Relaxed crystal structures

HfTi5N5 (C2/m), relaxed in r2SCAN:
{"group": "C2/m", "cell": {"a": 9.588, "b": 4.315, "c": 6.042, "beta": 108.59}, "sites": [["Hf", "2a", 0, 0, 0], ["Ti", "2c", 0, 0, 0.5], ["Ti", "4i", 0.3232, 0, 0.6663], ["Ti", "4i", 0.3275, 0, 0.1602], ["N", "2b", 0, 0.5, 0], ["N", "4i", 0.1684, 0, 0.8296], ["N", "4i", 0.1686, 0, 0.3403]]}

HfTi5N5 (Cm), relaxed in r2SCAN:
{"group": "Cm", "cell": {"a": 5.228, "b": 9.143, "c": 5.226, "beta": 108.96}, "sites": [["Hf", "2a", 0.25, 0, 0.75], ["Ti", "2a", 0.7348, 0, 0.263], ["Ti", "4b", 0.2546, 0.1768, 0.2579], ["Ti", "4b", 0.7377, 0.1749, 0.7469], ["N", "2a", -0.0016, 0.5, 0.501], ["N", "4b", 0.0022, 0.3322, 0.0082], ["N", "4b", -0.0079, 0.1677, 0.4967]]}

ScTi2N2 (C2/m), relaxed in r2SCAN:
{"group": "C2/m", "cell": {"a": 9.384, "b": 4.425, "c": 6.008, "beta": 104.3}, "sites": [["Ti", "2a", 0, 0, 0], ["Ti", "2c", 0, 0, 0.5], ["Ti", "4i", 0.3487, 0, 0.6927], ["Sc", "4i", 0.329, 0, 0.1766], ["N", "2b", 0, 0.5, 0], ["N", "2d", 0, 0.5, 0.5], ["N", "4i", 0.1672, 0, 0.823]]}

Ti2VN2 (Immm), relaxed in r2SCAN:
{"group": "Immm", "cell": {"a": 2.912, "b": 4.245, "c": 8.638}, "sites": [["V", "2a", 0, 0, 0], ["Ti", "4i", 0, 0, 0.3266], ["N", "4j", 0.5, 0, 0.1642]]}

Ti5VN4 (Pmmm), relaxed in r2SCAN:
{"group": "Pmmm", "cell": {"a": 2.966, "b": 4.19, "c": 8.864}, "sites": [["V", "1a", 0, 0, 0], ["Ti", "1h", 0.5, 0.5, 0.5], ["Ti", "2q", 0, 0, 0.3129], ["Ti", "2t", 0.5, 0.5, 0.1703], ["N", "2s", 0.5, 0, 0.1588], ["N", "2r", 0, 0.5, 0.3321]]}
